Relaxed structures: P63/mmc Ti(10-11) on I-42m Cu2ZnSiTe4(103)

4 cells of Ti(10-11) on 1 of Cu2ZnSiTe4(103), with [1-210] along [010]; the film is strained by +1.6% and +1.3% in the plane and −1.7% along its normal. The learned potential PET-MAD placed the film on the substrate, for up to three pairs of terminations. DFT then relaxed up to 6 Å on each side of the interface, with the rest of the substrate held and the rest of the film rigid, and the same atoms of each slab alone.

The interface (Cu14Si7Te28Ti48Zn7), relaxed in r2SCAN+rVV10:
104
Lattice="5.952 0 0 -2.976 10.714 0 0 0 48" pbc="T T F"
Te 1.929 10.177 6.721
Te 1.779 5.977 7.159
Cu 3.163 0.983 7.414
Zn 0.616 8.129 7.807
Te 1.34 2.143 8.485
Cu 0.367 4.568 8.567
Si -2.86 10.651 8.915
Te -1.52 8.517 9.357
Cu 2.692 6.523 9.48
Te 4.421 4.61 10.16
Zn 3.01 2.4 10.54
Te 4.522 0.25 10.947
Cu 0.004 8.958 11.349
Te 1.455 6.899 11.706
Si 0 4.862 12.181
Te 1.44 2.813 12.665
Cu 0 0.745 13.004
Te -1.44 9.471 13.395
Zn 2.976 7.342 13.826
Te -1.44 5.213 14.257
Cu 2.976 3.225 14.649
Te 4.416 1.158 14.988
Si 0 9.822 15.472
Te 1.44 7.773 15.956
Cu 0 5.705 16.294
Te 1.536 3.717 16.686
Zn 0 1.588 17.117
Te -1.44 10.173 17.548
Cu 2.976 8.185 17.939
Te -1.536 6.118 18.278
Si 2.976 4.068 18.762
Te 4.416 2.019 19.246
Cu 0 10.665 19.584
Te 1.536 8.677 19.976
Zn 0 6.548 20.407
Te 1.536 4.419 20.838
Cu 0 2.431 21.23
Te 1.44 0.363 21.568
Si 2.976 9.028 22.052
Te -1.536 6.979 22.536
Cu 2.976 4.911 22.875
Te 4.512 2.923 23.266
Zn 2.996 0.851 23.635
Te 1.447 9.413 24.091
Cu -0.052 7.389 24.56
Te 1.271 5.216 24.711
Si -0.221 3.216 25.62
Te 1.685 1.323 25.857
Cu 2.987 10.152 25.929
Te -1.762 7.951 26.474
Zn 2.703 5.829 26.724
Te 5.057 0.384 28.315
Cu 2.277 0.412 28.371
Te 3.359 3.808 28.386
Te 0.612 5.936 28.535
Si -1.116 8.818 28.79
Ti 2.799 7.463 29.809
Ti 1.031 2.229 29.921
Ti 4.05 2.087 30.295
Ti -2.482 10.092 30.524
Ti 0.527 10.059 30.451
Ti -0.986 4.741 30.562
Ti -0.138 7.457 30.604
Ti 2.014 4.766 30.676
Ti 2.097 1.055 32.268
Ti 3.593 6.417 32.343
Ti 4.954 0.85 32.441
Ti 1.895 8.708 32.544
Ti 0.43 3.297 32.558
Ti 0.465 6.129 32.581
Ti 3.512 3.467 32.688
Ti -0.961 8.916 32.688
Ti 1.974 4.99 34.502
Ti -2.507 10.368 34.487
Ti 0.522 10.366 34.533
Ti -0.972 4.971 34.574
Ti 1.966 2.126 34.923
Ti 4.941 2.126 34.923
Ti 0.477 7.483 34.923
Ti 3.454 7.483 34.923
Ti 0.473 3.798 36.707
Ti 3.449 3.798 36.707
Ti -1.015 9.155 36.707
Ti 1.961 9.155 36.707
Ti 0.484 0.891 37.113
Ti 3.46 0.891 37.113
Ti -1.004 6.248 37.113
Ti 1.972 6.248 37.113
Ti 1.964 2.563 38.875
Ti 4.94 2.563 38.875
Ti 0.476 7.92 38.875
Ti 3.452 7.92 38.875
Ti 0.497 4.978 39.334
Ti 3.473 4.978 39.334
Ti -0.992 10.335 39.334
Ti 1.985 10.335 39.334
Ti 0.48 1.394 40.917
Ti 3.456 1.394 40.917
Ti -1.008 6.751 40.917
Ti 1.968 6.751 40.917
Ti -0.992 3.835 41.331
Ti 1.984 3.835 41.331
Ti -2.48 9.192 41.331
Ti 0.496 9.192 41.331

The strained slab of P63/mmc Ti(10-11) alone (Ti48), relaxed in r2SCAN+rVV10:
48
Lattice="5.952 0 0 -2.976 10.714 0 0 0 25.6" pbc="T T F"
Ti 0.258 2.02 7.216
Ti 3.232 2.017 7.212
Ti -1.228 7.375 7.212
Ti 1.753 7.375 7.216
Ti 1.73 4.394 7.639
Ti 4.703 4.393 7.64
Ti 0.241 9.749 7.641
Ti 3.224 9.753 7.638
Ti 1.739 0.826 9.292
Ti 4.717 0.828 9.291
Ti 0.257 6.188 9.29
Ti 3.232 6.18 9.294
Ti 0.236 3.247 9.717
Ti 3.212 3.241 9.715
Ti -1.252 8.6 9.716
Ti 1.73 8.601 9.716
Ti -1.247 4.887 11.504
Ti 1.73 4.887 11.504
Ti -2.735 10.244 11.504
Ti 0.241 10.244 11.503
Ti 1.729 1.98 11.907
Ti 4.705 1.98 11.907
Ti 0.241 7.337 11.907
Ti 3.217 7.337 11.907
Ti 0.237 3.653 13.691
Ti 3.213 3.653 13.691
Ti -1.251 9.01 13.691
Ti 1.725 9.01 13.691
Ti 0.248 0.746 14.097
Ti 3.224 0.746 14.097
Ti -1.24 6.103 14.097
Ti 1.736 6.103 14.097
Ti 1.728 2.418 15.859
Ti 4.704 2.418 15.859
Ti 0.24 7.774 15.859
Ti 3.216 7.774 15.859
Ti 0.26 4.832 16.318
Ti 3.236 4.832 16.318
Ti -1.228 10.189 16.318
Ti 1.748 10.189 16.318
Ti 0.244 1.248 17.902
Ti 3.22 1.248 17.902
Ti -1.244 6.605 17.902
Ti 1.732 6.605 17.902
Ti 1.748 3.689 18.315
Ti 4.724 3.689 18.315
Ti 0.26 9.046 18.315
Ti 3.236 9.046 18.315

The interface (Cu14Si7Te28Ti48Zn7), relaxed in r2SCAN+rVV10:
104
Lattice="5.952 0 0 -2.976 10.714 0 0 0 48" pbc="T T F"
Te 1.497 1.94 6.807
Te -1.518 8.524 7.391
Si 0.513 0.008 7.867
Te -1.24 4.541 8.343
Cu 3.385 6.648 8.666
Zn 3.067 2.552 8.845
Te 4.45 0.246 9.306
Cu -0.192 8.975 9.553
Te 1.369 6.98 10.085
Si 0.005 4.864 10.498
Te 1.468 2.835 10.983
Cu -0.004 0.776 11.314
Te -1.466 9.479 11.735
Zn 2.976 7.342 12.158
Te -1.44 5.213 12.589
Cu 2.976 3.225 12.98
Te 4.416 1.158 13.319
Si 0 9.822 13.803
Te 1.44 7.773 14.287
Cu 0 5.705 14.625
Te 1.536 3.717 15.017
Zn 0 1.588 15.448
Te -1.44 10.173 15.879
Cu 2.976 8.185 16.271
Te -1.536 6.118 16.609
Si 2.976 4.068 17.093
Te 4.416 2.019 17.577
Cu 0 10.665 17.916
Te 1.536 8.677 18.307
Zn 0 6.548 18.738
Te 1.536 4.419 19.169
Cu 0 2.431 19.561
Te 1.44 0.363 19.9
Si 2.976 9.028 20.384
Te -1.536 6.979 20.867
Cu 2.976 4.911 21.206
Te 4.512 2.923 21.598
Zn 2.976 0.794 22.029
Te 1.536 9.379 22.46
Cu 0 7.391 22.851
Te 1.44 5.323 23.19
Si 0 3.274 23.674
Te 1.492 1.238 24.195
Cu 3.186 9.775 24.35
Te -1.32 7.836 24.968
Zn 3.078 5.865 25.14
Te 4.521 3.73 25.772
Cu 3.153 1.6 26.206
Te 1.38 10.068 26.154
Te 1.393 6.307 27.716
Te 1.675 2.692 28.019
Zn 4.882 0.893 28.235
Cu -0.912 3.395 28.326
Te -1.485 8.997 28.283
Cu 3.776 5.485 28.535
Si 1.457 8.984 28.499
Ti -0.307 7.109 29.847
Ti 3.281 2.013 30.149
Ti 2.702 7.375 30.11
Ti 1.67 4.67 30.177
Ti 0.249 2.111 30.293
Ti 3.136 10.113 30.415
Ti 0.208 9.824 30.536
Ti -1.223 4.516 30.694
Ti 1.719 0.799 32.293
Ti 4.694 0.92 32.322
Ti 0.429 6.208 32.267
Ti 3.262 6.089 32.368
Ti 1.793 8.656 32.546
Ti 3.114 3.293 32.603
Ti -1.296 8.606 32.553
Ti 0.323 3.377 32.7
Ti -1.215 4.925 34.427
Ti 0.237 10.245 34.426
Ti 1.786 4.95 34.529
Ti -2.727 10.278 34.455
Ti 1.745 2.041 34.866
Ti 4.721 2.041 34.866
Ti 0.257 7.398 34.866
Ti 3.233 7.398 34.866
Ti 0.253 3.713 36.65
Ti 3.229 3.713 36.65
Ti -1.236 9.07 36.65
Ti 1.741 9.07 36.65
Ti 0.264 0.806 37.056
Ti 3.24 0.806 37.056
Ti -1.224 6.163 37.056
Ti 1.752 6.163 37.056
Ti 1.743 2.478 38.818
Ti 4.719 2.478 38.818
Ti 0.255 7.835 38.818
Ti 3.231 7.835 38.818
Ti 0.276 4.893 39.276
Ti 3.252 4.893 39.276
Ti -1.212 10.25 39.276
Ti 1.764 10.25 39.276
Ti 0.26 1.309 40.86
Ti 3.236 1.309 40.86
Ti -1.228 6.666 40.86
Ti 1.748 6.666 40.86
Ti 1.763 3.749 41.274
Ti 4.74 3.749 41.274
Ti 0.275 9.106 41.274
Ti 3.252 9.106 41.274
